Relaxed structures from a DFT study of O at the coincidence interface of Ru(0001) with Ta-terminated WC-type TaN(0001)

They can include metastable forms and reference structures, such as a clean host or a free molecule. Learned potentials proposed many of the starting structures, and made any amorphous part.

A periodic cell (N39ORu96Ta52), relaxed in r2SCAN with the first 42 atoms held:
188
Lattice="10.8172 0 0 -5.4086 9.368 0 -5.4086 3.1227 23.8692" pbc="T T T"
Ru -0.046 1.542 0.071
Ru 8.016 1.461 0.108
Ru 2.66 1.69 0.108
Ru -1.348 3.868 0.1
Ru 1.404 4 0.096
Ru -2.651 6.147 0.096
Ru -0.004 6.244 0.089
Ru 5.537 6.213 0.108
Ru 2.725 6.268 0.1
Ru -4.056 8.632 0.071
Ru -1.39 8.596 0.1
Ru 1.235 8.585 0.096
Ru 4.089 8.559 0.071
Ru 5.303 1.584 0.248
Ru 6.787 3.802 0.248
Ru 4.124 3.978 0.248
N 0.848 2.87 20.222
N -6.237 6.509 20.219
N -3.352 7.193 20.222
N 2.492 8.669 20.222
N -5.413 9.367 20.196
N -2.526 10.082 20.219
N -7.475 11.509 20.219
N 3.747 3.616 20.254
N -4.156 4.309 20.254
N -1.231 5.017 20.259
N 1.672 5.795 20.259
N -0.453 7.92 20.259
N 0.396 10.807 20.254
Ta 5.404 3.121 21.706
Ta -2.441 3.787 21.707
Ta 0.52 4.522 21.709
Ta 3.342 5.363 21.707
Ta -4.619 5.99 21.709
Ta -1.757 6.651 21.709
Ta 1.225 7.559 21.709
Ta -6.657 8.221 21.673
Ta -3.798 8.862 21.673
Ta -0.914 9.583 21.707
Ta -8.734 10.367 21.709
Ta -5.783 11.017 21.673
Ta -2.886 11.743 21.709
Ru -1.376 2.286 2.246
Ru 0.002 4.661 2.215
Ru -1.353 7.014 2.217
Ru 1.362 7.012 2.219
Ru 4.105 7.005 2.245
Ru -5.407 9.349 2.233
Ru -2.719 9.389 2.244
Ru 1.324 2.331 2.254
Ru 6.758 2.279 2.314
Ru 4.023 2.351 2.314
Ru -2.688 4.646 2.264
Ru 2.718 4.687 2.265
Ru 5.453 4.684 2.316
Ru -4.032 7.03 2.258
Ru -0.02 9.349 2.264
Ru 2.715 9.318 2.256
Ru 0.012 6.215 4.329
Ru 0.001 1.525 4.359
Ru 2.697 1.535 4.374
Ru 5.405 1.523 4.399
Ru 8.123 1.506 4.37
Ru -1.343 3.859 4.35
Ru 1.361 3.874 4.352
Ru 4.071 3.882 4.4
Ru 6.774 3.86 4.398
Ru -2.688 6.217 4.351
Ru 2.724 6.221 4.352
Ru 5.435 6.228 4.374
Ru 1.359 8.548 4.355
Ru 4.073 8.548 4.366
Ru -4.044 8.566 4.361
Ru -1.351 8.561 4.357
Ru -1.352 2.272 6.513
Ru 1.352 2.28 6.513
Ru 4.067 2.29 6.539
Ru 6.776 2.284 6.526
Ru -2.698 4.649 6.49
Ru 0.008 4.628 6.469
Ru 2.724 4.637 6.504
Ru 5.422 4.649 6.532
Ru -4.033 6.996 6.53
Ru -1.333 6.995 6.479
Ru 1.391 6.973 6.494
Ru 4.085 6.976 6.527
Ru -5.395 9.318 6.525
Ru -2.686 9.332 6.527
Ru 0.024 9.319 6.519
Ru 2.729 9.306 6.532
Ru 0.038 6.19 8.537
Ru -0.011 1.487 8.645
Ru -1.375 3.823 8.554
Ru 1.374 3.813 8.568
Ru 6.754 3.846 8.632
Ru -2.676 6.224 8.596
Ru 2.759 6.161 8.625
Ru 1.405 8.496 8.624
Ru -1.317 8.558 8.629
Ru 2.702 1.512 8.659
Ru 5.435 1.496 8.657
Ru 8.12 1.47 8.654
Ru 4.075 3.842 8.655
Ru 5.461 6.209 8.659
Ru 4.095 8.513 8.659
Ru -4.032 8.556 8.655
Ru 0.031 4.58 10.505
Ru -2.775 4.601 10.62
Ru -1.239 7.05 10.606
Ru 1.39 6.825 10.709
Ru -1.418 2.285 10.785
Ru 1.282 2.32 10.802
Ru 4.109 2.291 10.809
Ru 6.737 2.315 10.825
Ru 2.672 4.509 10.771
Ru 5.435 4.586 10.81
Ru 4.132 6.908 10.822
Ru -3.912 7.028 10.827
Ru 2.733 9.193 10.832
Ru -5.397 9.299 10.841
Ru 0.091 9.29 10.77
Ru -2.613 9.358 10.819
O -1.249 5.119 12.118
Ta 2.51 2.401 13.073
Ta 5.372 3.16 13.096
Ta -2.465 3.843 13.138
Ta 0.455 4.615 13.118
Ta 3.311 5.407 13.059
Ta -4.645 6.027 13.078
Ta 1.217 7.6 13.082
Ta -6.673 8.244 13.092
Ta -3.813 8.902 13.086
Ta -0.897 9.642 13.084
Ta 2.087 10.394 13.067
Ta -5.797 11.054 13.082
Ta -1.762 6.768 13.167
N 0.84 2.93 14.545
N 3.731 3.648 14.53
N -4.17 4.334 14.549
N 1.653 5.818 14.538
N 0.391 10.841 14.538
N -2.09 2.183 14.564
N -1.258 5.071 14.606
N 4.562 6.535 14.563
N -3.373 7.235 14.579
N -0.473 7.963 14.554
N 2.482 8.7 14.567
N -5.429 9.402 14.576
N -2.539 10.117 14.56
Ta 2.484 2.436 15.956
Ta 5.395 3.146 15.96
Ta -2.509 3.861 15.983
Ta 0.411 4.595 15.976
Ta 3.318 5.317 15.955
Ta -4.591 6.025 15.963
Ta -1.685 6.751 15.99
Ta 1.226 7.478 15.961
Ta -6.676 8.196 15.963
Ta -3.766 8.915 15.965
Ta -0.859 9.636 15.962
Ta 2.059 10.353 15.959
Ta -5.836 11.08 15.958
N 0.828 2.908 17.395
N 3.735 3.627 17.395
N -4.171 4.335 17.404
N -1.254 5.058 17.413
N 1.655 5.79 17.4
N -6.251 6.502 17.392
N -3.342 7.217 17.403
N -0.432 7.945 17.407
N 2.475 8.666 17.393
N -5.422 9.389 17.387
N -2.51 10.111 17.393
N 0.398 10.826 17.397
N -7.502 11.544 17.398
Ta 5.4 3.131 18.836
Ta -2.498 3.844 18.839
Ta 0.418 4.577 18.841
Ta 3.323 5.303 18.831
Ta -4.583 6.008 18.83
Ta -1.673 6.726 18.845
Ta 1.233 7.46 18.837
Ta -6.668 8.179 18.816
Ta -3.755 8.893 18.817
Ta -0.85 9.615 18.833
Ta -8.752 10.336 18.829
Ta -5.828 11.059 18.816
Ta -2.917 11.785 18.828

A periodic cell (N39ORu96Ta52), relaxed in r2SCAN with the first 42 atoms held:
188
Lattice="10.8172 0 0 -5.4086 9.368 0 -5.4086 3.1227 23.8692" pbc="T T T"
Ru -0.046 1.542 0.071
Ru 8.016 1.461 0.108
Ru 2.66 1.69 0.108
Ru -1.348 3.868 0.1
Ru 1.404 4 0.096
Ru -2.651 6.147 0.096
Ru -0.004 6.244 0.089
Ru 5.537 6.213 0.108
Ru 2.725 6.268 0.1
Ru -4.056 8.632 0.071
Ru -1.39 8.596 0.1
Ru 1.235 8.585 0.096
Ru 4.089 8.559 0.071
Ru 5.303 1.584 0.248
Ru 6.787 3.802 0.248
Ru 4.124 3.978 0.248
N 0.848 2.87 20.222
N -6.237 6.509 20.219
N -3.352 7.193 20.222
N 2.492 8.669 20.222
N -5.413 9.367 20.196
N -2.526 10.082 20.219
N -7.475 11.509 20.219
N 3.747 3.616 20.254
N -4.156 4.309 20.254
N -1.231 5.017 20.259
N 1.672 5.795 20.259
N -0.453 7.92 20.259
N 0.396 10.807 20.254
Ta 5.404 3.121 21.706
Ta -2.441 3.787 21.707
Ta 0.52 4.522 21.709
Ta 3.342 5.363 21.707
Ta -4.619 5.99 21.709
Ta -1.757 6.651 21.709
Ta 1.225 7.559 21.709
Ta -6.657 8.221 21.673
Ta -3.798 8.862 21.673
Ta -0.914 9.583 21.707
Ta -8.734 10.367 21.709
Ta -5.783 11.017 21.673
Ta -2.886 11.743 21.709
Ru -1.369 2.309 2.244
Ru 0.006 4.682 2.218
Ru -1.348 7.032 2.22
Ru 1.366 7.031 2.218
Ru -5.4 9.369 2.234
Ru -2.715 9.41 2.249
Ru 6.764 2.3 2.32
Ru 1.33 2.353 2.259
Ru 4.03 2.372 2.319
Ru -2.684 4.666 2.268
Ru 2.724 4.708 2.268
Ru 5.459 4.703 2.317
Ru 4.11 7.024 2.252
Ru -4.026 7.051 2.259
Ru 2.721 9.339 2.263
Ru -0.014 9.368 2.267
Ru 0.02 6.251 4.338
Ru 8.133 1.547 4.376
Ru 0.011 1.566 4.362
Ru 2.705 1.574 4.376
Ru 5.419 1.562 4.405
Ru -1.331 3.9 4.36
Ru 1.366 3.913 4.356
Ru 4.082 3.918 4.403
Ru 6.79 3.898 4.404
Ru -2.676 6.254 4.358
Ru 2.733 6.255 4.36
Ru 5.448 6.262 4.376
Ru -4.032 8.602 4.37
Ru -1.341 8.597 4.361
Ru 1.368 8.582 4.362
Ru 4.084 8.582 4.367
Ru -1.333 2.341 6.515
Ru 1.367 2.347 6.528
Ru 4.083 2.347 6.539
Ru 6.797 2.347 6.545
Ru -2.675 4.71 6.521
Ru 0.018 4.691 6.491
Ru 2.734 4.685 6.514
Ru 5.443 4.697 6.538
Ru -4.012 7.048 6.536
Ru 1.403 7.027 6.495
Ru 4.109 7.024 6.53
Ru -1.315 7.056 6.503
Ru -5.376 9.375 6.515
Ru -2.673 9.391 6.535
Ru 0.041 9.375 6.519
Ru 2.743 9.361 6.528
Ru 8.143 1.536 8.648
Ru 0.013 1.562 8.632
Ru -1.349 3.919 8.598
Ru 1.359 3.904 8.601
Ru 2.784 6.22 8.61
Ru -2.644 6.306 8.623
Ru 0.049 6.266 8.567
Ru -1.298 8.639 8.628
Ru 1.433 8.569 8.634
Ru 4.119 8.568 8.648
Ru 2.72 1.591 8.654
Ru 5.463 1.574 8.659
Ru 4.098 3.9 8.659
Ru 6.803 3.925 8.652
Ru 5.488 6.26 8.654
Ru -4.011 8.626 8.658
Ru -0.049 4.747 10.637
Ru -1.37 2.433 10.706
Ru 2.706 4.606 10.744
Ru 1.445 6.916 10.675
Ru -1.183 7.126 10.705
Ru 1.285 2.408 10.801
Ru 4.15 2.353 10.805
Ru 6.794 2.378 10.833
Ru 5.46 4.636 10.808
Ru -2.677 4.769 10.762
Ru 4.168 6.928 10.808
Ru -3.9 7.108 10.834
Ru 2.722 9.25 10.836
Ru -5.313 9.352 10.765
Ru 0.145 9.4 10.76
Ru -2.628 9.458 10.824
O -7.155 9.886 12.622
Ta -0.246 1.759 13.058
Ta 2.539 2.368 13.078
Ta 5.344 3.166 13.102
Ta -2.465 3.784 13.084
Ta 0.499 4.566 13.07
Ta 3.304 5.322 13.084
Ta -4.618 5.972 13.071
Ta -1.788 6.638 13.084
Ta 1.169 7.532 13.094
Ta -6.619 8.053 13.091
Ta -3.819 8.844 13.097
Ta -0.969 9.536 13.071
Ta 1.825 10.397 13.084
N -4.182 4.312 14.547
N -1.251 5.02 14.531
N 1.647 5.79 14.543
N -0.49 7.9 14.544
N -2.11 2.184 14.58
N 0.845 2.874 14.558
N 3.72 3.612 14.561
N 4.559 6.494 14.567
N -3.372 7.183 14.568
N 2.426 8.62 14.584
N -5.398 9.364 14.588
N -2.54 10.071 14.566
N 0.346 10.805 14.559
Ta -5.847 11.045 15.947
Ta 2.481 2.404 15.964
Ta 5.384 3.119 15.969
Ta -2.512 3.83 15.959
Ta 0.405 4.563 15.955
Ta 3.309 5.289 15.965
Ta -4.594 5.992 15.965
Ta -1.69 6.708 15.96
Ta 1.215 7.444 15.962
Ta -6.685 8.17 15.957
Ta -3.769 8.877 15.964
Ta -0.873 9.599 15.964
Ta 2.052 10.321 15.954
N 0.822 2.886 17.39
N 3.73 3.607 17.402
N -4.173 4.313 17.4
N -1.256 5.035 17.398
N 1.649 5.767 17.399
N -6.256 6.482 17.394
N -3.344 7.191 17.397
N -0.442 7.919 17.401
N 2.471 8.646 17.391
N -5.43 9.366 17.384
N -2.515 10.087 17.395
N 0.391 10.804 17.399
N -7.506 11.521 17.387
Ta 5.398 3.12 18.838
Ta -2.499 3.833 18.831
Ta 0.414 4.565 18.834
Ta 3.32 5.292 18.833
Ta -4.583 5.997 18.829
Ta -1.675 6.712 18.836
Ta 1.229 7.448 18.837
Ta -6.671 8.168 18.813
Ta -3.757 8.881 18.816
Ta -0.853 9.602 18.832
Ta -8.755 10.326 18.825
Ta -5.831 11.048 18.811
Ta -2.92 11.773 18.829

A periodic cell (N39ORu95Ta52), relaxed in r2SCAN with the first 42 atoms held:
187
Lattice="10.8172 0 0 -5.4086 9.368 0 -5.4086 3.1227 23.8692" pbc="T T T"
Ru -0.046 1.542 0.071
Ru 8.016 1.461 0.108
Ru 2.66 1.69 0.108
Ru -1.348 3.868 0.1
Ru 1.404 4 0.096
Ru -2.651 6.147 0.096
Ru -0.004 6.244 0.089
Ru 5.537 6.213 0.108
Ru 2.725 6.268 0.1
Ru -4.056 8.632 0.071
Ru -1.39 8.596 0.1
Ru 1.235 8.585 0.096
Ru 4.089 8.559 0.071
Ru 5.303 1.584 0.248
Ru 6.787 3.802 0.248
Ru 4.124 3.978 0.248
N 0.848 2.87 20.222
N -6.237 6.509 20.219
N -3.352 7.193 20.222
N 2.492 8.669 20.222
N -5.413 9.367 20.196
N -2.526 10.082 20.219
N -7.475 11.509 20.219
N 3.747 3.616 20.254
N -4.156 4.309 20.254
N -1.231 5.017 20.259
N 1.672 5.795 20.259
N -0.453 7.92 20.259
N 0.396 10.807 20.254
Ta 5.404 3.121 21.706
Ta -2.441 3.787 21.707
Ta 0.52 4.522 21.709
Ta 3.342 5.363 21.707
Ta -4.619 5.99 21.709
Ta -1.757 6.651 21.709
Ta 1.225 7.559 21.709
Ta -6.657 8.221 21.673
Ta -3.798 8.862 21.673
Ta -0.914 9.583 21.707
Ta -8.734 10.367 21.709
Ta -5.783 11.017 21.673
Ta -2.886 11.743 21.709
Ru -1.364 2.277 2.249
Ru 0.014 4.653 2.217
Ru -1.341 7.005 2.221
Ru 1.372 7.002 2.226
Ru -5.394 9.337 2.24
Ru 1.336 2.322 2.26
Ru 4.035 2.343 2.321
Ru 6.771 2.27 2.316
Ru -2.676 4.636 2.278
Ru 2.729 4.678 2.272
Ru 5.467 4.675 2.324
Ru -4.017 7.019 2.262
Ru 4.12 6.994 2.255
Ru -0.008 9.342 2.27
Ru 2.728 9.31 2.263
Ru -2.707 9.379 2.251
Ru 0.022 1.506 4.364
Ru 2.721 1.517 4.38
Ru 5.431 1.506 4.408
Ru 8.143 1.489 4.391
Ru -1.317 3.844 4.357
Ru 6.803 3.845 4.404
Ru 1.386 3.858 4.36
Ru 4.1 3.866 4.408
Ru -2.662 6.202 4.36
Ru 0.031 6.198 4.351
Ru 2.747 6.202 4.364
Ru 5.462 6.208 4.402
Ru -4.02 8.546 4.369
Ru -1.326 8.542 4.367
Ru 1.381 8.53 4.366
Ru 4.096 8.531 4.377
Ru -1.314 2.254 6.523
Ru 1.387 2.255 6.519
Ru 6.809 2.273 6.544
Ru -2.655 4.624 6.516
Ru 0.043 4.601 6.485
Ru 2.767 4.612 6.513
Ru 1.421 6.94 6.513
Ru 4.123 6.942 6.546
Ru -1.305 6.963 6.511
Ru -5.361 9.287 6.535
Ru -2.653 9.302 6.534
Ru 0.059 9.29 6.532
Ru 2.759 9.278 6.545
Ru 4.101 2.269 6.55
Ru 5.476 4.615 6.56
Ru -3.986 6.962 6.552
Ru 0.032 1.451 8.638
Ru -1.352 3.792 8.578
Ru 1.433 3.78 8.576
Ru 0.075 6.143 8.574
Ru 2.803 6.127 8.639
Ru 1.438 8.448 8.636
Ru -1.274 8.522 8.644
Ru 8.156 1.437 8.668
Ru 2.744 1.474 8.662
Ru 5.469 1.461 8.659
Ru 4.136 3.808 8.675
Ru 6.884 3.84 8.679
Ru -2.64 6.145 8.659
Ru 5.519 6.162 8.697
Ru -3.996 8.52 8.666
Ru 4.132 8.474 8.662
Ru 0.069 4.501 10.524
Ru 1.441 6.764 10.745
Ru -1.196 7.017 10.652
Ru -1.393 2.227 10.776
Ru 4.152 2.236 10.813
Ru 6.782 2.229 10.789
Ru 1.329 2.274 10.786
Ru 2.743 4.463 10.772
Ru 4.192 6.863 10.84
Ru -3.903 7.001 10.835
Ru 2.764 9.141 10.831
Ru -5.375 9.276 10.834
Ru -2.569 9.316 10.822
Ru 0.129 9.268 10.777
Ru 5.556 4.545 10.857
O -1.344 5.137 11.975
Ta -2.566 3.885 13.023
Ta 2.058 10.417 13.049
Ta -0.422 1.711 13.07
Ta 2.485 2.433 13.071
Ta 5.364 3.178 13.094
Ta 0.366 4.668 13.092
Ta 3.269 5.423 13.062
Ta -4.698 6.071 13.083
Ta -1.81 6.765 13.141
Ta 1.18 7.599 13.086
Ta -6.704 8.262 13.089
Ta -3.833 8.93 13.079
Ta -0.917 9.65 13.085
N -2.115 2.232 14.513
N 0.809 2.957 14.524
N 3.704 3.672 14.529
N -4.205 4.359 14.538
N 1.619 5.839 14.535
N -0.502 7.976 14.549
N 0.371 10.854 14.53
N -1.299 5.094 14.556
N 4.524 6.553 14.571
N -3.405 7.259 14.572
N 2.455 8.712 14.559
N -5.456 9.42 14.567
N -2.557 10.135 14.553
Ta 2.462 2.454 15.948
Ta -2.532 3.879 15.943
Ta 2.041 10.372 15.946
Ta -5.858 11.101 15.943
Ta 5.374 3.16 15.954
Ta 0.386 4.611 15.957
Ta 3.293 5.331 15.954
Ta -4.614 6.041 15.96
Ta -1.709 6.766 15.977
Ta 1.203 7.492 15.958
Ta -6.699 8.214 15.96
Ta -3.788 8.932 15.96
Ta -0.878 9.65 15.957
N 0.811 2.92 17.386
N 3.72 3.637 17.392
N -4.182 4.345 17.393
N -1.273 5.066 17.396
N 1.637 5.799 17.396
N -6.268 6.513 17.391
N -3.357 7.228 17.398
N -0.448 7.954 17.401
N 2.46 8.679 17.388
N -5.437 9.402 17.382
N -2.524 10.122 17.389
N 0.386 10.836 17.391
N -7.517 11.56 17.381
Ta 5.394 3.136 18.832
Ta -2.505 3.85 18.828
Ta 0.408 4.582 18.834
Ta 3.314 5.308 18.829
Ta -4.59 6.013 18.827
Ta -1.681 6.731 18.838
Ta 1.224 7.466 18.835
Ta -6.676 8.185 18.814
Ta -3.762 8.899 18.814
Ta -0.857 9.621 18.83
Ta -8.758 10.343 18.823
Ta -5.836 11.065 18.809
Ta -2.924 11.791 18.824

A slab (N39ORu96Ta52), relaxed in r2SCAN with the first 42 atoms held:
188
Lattice="10.8172 0 0 -5.4086 9.368 0 0 0 34.49" pbc="T T F"
N 2.883 0.714 13.628
N 8.751 2.142 13.628
N 0.848 2.871 13.631
N 4.58 6.51 13.628
N -3.352 7.194 13.631
N 2.492 8.67 13.631
N 5.404 9.367 13.605
N 5.805 1.44 13.663
N 3.747 3.616 13.663
N 6.661 4.31 13.663
N -1.231 5.018 13.668
N 1.672 5.795 13.668
N -0.453 7.921 13.668
Ta 4.495 0.215 15.116
Ta 7.492 1 15.118
Ta -0.374 1.65 15.082
Ta 2.523 2.375 15.118
Ta 5.404 3.122 15.115
Ta 8.376 3.787 15.116
Ta 0.52 4.523 15.118
Ta 3.342 5.363 15.116
Ta 6.198 5.991 15.118
Ta -1.757 6.651 15.118
Ta 1.225 7.56 15.118
Ta 4.16 8.221 15.082
Ta -3.798 8.863 15.082
Ru 4.09 2.314 17.349
Ru 6.762 2.387 17.349
Ru 5.362 4.665 17.349
Ru 2.726 0.024 17.378
Ru 1.235 2.34 17.374
Ru 9.427 2.351 17.378
Ru 2.607 4.584 17.386
Ru -2.748 4.813 17.386
Ru 4.06 6.991 17.378
Ru -4.005 7.124 17.374
Ru 0.128 9.337 17.386
Ru 2.757 9.27 17.374
Ru 5.404 9.367 17.368
Ru -0.106 4.707 17.526
Ru 1.378 6.925 17.526
Ru -1.285 7.102 17.526
O -0.42 7.925 5.356
Ta 4.575 0.229 6.485
Ta 7.507 0.986 6.514
Ta -0.42 1.682 6.503
Ta 2.497 2.4 6.506
Ta 5.408 3.124 6.507
Ta 8.317 3.847 6.507
Ta 0.423 4.531 6.516
Ta 3.323 5.279 6.505
Ta 6.234 6.006 6.504
Ta -1.66 6.732 6.486
Ta 1.233 7.448 6.485
Ta 4.152 8.164 6.502
Ta -3.782 8.894 6.51
N 2.914 0.729 7.966
N 5.813 1.446 7.968
N 8.728 2.158 7.969
N 0.828 2.889 7.969
N 3.742 3.606 7.971
N 6.65 4.32 7.971
N -1.261 5.043 7.97
N 1.668 5.768 7.969
N 4.575 6.482 7.967
N -3.332 7.195 7.965
N -0.421 7.926 7.977
N 2.495 8.639 7.966
N -5.407 9.366 7.964
Ta 4.57 0.244 9.366
Ta 7.48 0.956 9.362
Ta -0.419 1.681 9.358
Ta 2.494 2.406 9.364
Ta 5.403 3.122 9.368
Ta 8.315 3.841 9.366
Ta 0.411 4.569 9.366
Ta 3.326 5.287 9.366
Ta 6.239 6.001 9.363
Ta -1.671 6.72 9.366
Ta 1.246 7.445 9.366
Ta 4.157 8.165 9.357
Ta -3.743 8.886 9.356
N 10.814 -0.001 10.786
N 2.91 0.722 10.797
N 5.815 1.44 10.807
N 8.731 2.159 10.797
N 0.831 2.887 10.797
N 3.742 3.607 10.807
N 6.655 4.319 10.807
N -1.25 5.042 10.807
N 1.66 5.769 10.807
N 4.574 6.484 10.797
N -3.329 7.199 10.798
N -0.423 7.924 10.805
N 2.486 8.646 10.798
Ta 4.564 0.237 12.24
Ta 7.479 0.96 12.236
Ta -0.416 1.681 12.221
Ta 2.495 2.407 12.236
Ta 5.404 3.122 12.246
Ta 8.323 3.836 12.241
Ta 0.419 4.567 12.245
Ta 3.326 5.293 12.241
Ta 6.24 6 12.236
Ta -1.669 6.717 12.245
Ta 1.237 7.451 12.245
Ta 4.155 8.169 12.221
Ta -3.75 8.883 12.221
Ru 1.349 0.782 19.501
Ru 4.094 0.776 19.524
Ru 6.78 0.801 19.535
Ru 9.457 0.782 19.501
Ru -0.03 3.121 19.549
Ru 2.704 3.091 19.535
Ru 5.403 3.123 19.513
Ru 8.09 3.162 19.525
Ru 4.025 5.43 19.525
Ru 6.725 5.476 19.535
Ru -2.7 7.829 19.548
Ru 2.712 7.787 19.548
Ru 5.402 7.803 19.501
Ru 1.34 5.42 19.598
Ru -1.394 5.492 19.597
Ru 0.035 7.823 19.597
Ru 2.702 0.01 21.641
Ru 8.117 0 21.64
Ru 1.343 2.332 21.64
Ru 4.056 2.337 21.641
Ru 6.756 2.347 21.641
Ru 9.448 2.338 21.641
Ru 5.397 4.681 21.641
Ru 4.059 7.017 21.64
Ru 6.75 7.034 21.64
Ru 5.403 9.367 21.621
Ru 5.416 0.015 21.653
Ru -0.018 4.677 21.678
Ru 2.706 4.663 21.653
Ru 8.087 4.686 21.653
Ru -1.357 7.04 21.678
Ru 1.359 7.018 21.677
Ru 1.343 0.778 23.798
Ru 4.052 0.78 23.805
Ru 6.758 0.783 23.807
Ru 9.461 0.781 23.799
Ru -0.008 3.118 23.802
Ru 2.697 3.118 23.807
Ru 5.402 3.123 23.796
Ru 8.106 3.125 23.805
Ru -1.364 5.465 23.807
Ru 1.347 5.461 23.807
Ru 4.047 5.464 23.805
Ru 6.75 5.468 23.807
Ru -2.715 7.811 23.802
Ru -0.004 7.811 23.807
Ru 2.702 7.808 23.802
Ru 5.4 7.81 23.798
Ru 2.696 0.002 25.942
Ru 5.401 0.002 25.942
Ru 10.81 0 25.942
Ru 1.343 2.341 25.941
Ru 4.05 2.343 25.942
Ru 6.751 2.342 25.942
Ru 9.456 2.34 25.942
Ru -0.008 4.682 25.945
Ru 2.699 4.683 25.942
Ru 5.402 4.682 25.941
Ru 8.104 4.683 25.942
Ru -1.361 7.027 25.945
Ru 1.347 7.026 25.945
Ru 4.051 7.026 25.942
Ru 6.753 7.028 25.941
Ru 2.699 9.367 25.941
Ru 1.346 0.782 27.987
Ru 4.053 0.784 27.988
Ru 6.753 0.78 27.989
Ru 9.458 0.781 27.987
Ru -0.009 3.123 27.986
Ru 2.698 3.124 27.989
Ru 5.402 3.123 27.99
Ru 8.103 3.122 27.988
Ru -1.361 5.466 27.986
Ru 1.346 5.462 27.986
Ru 4.052 5.462 27.988
Ru 6.756 5.464 27.989
Ru -2.71 7.808 27.986
Ru -0.004 7.808 27.985
Ru 2.699 7.805 27.986
Ru 5.403 7.806 27.987
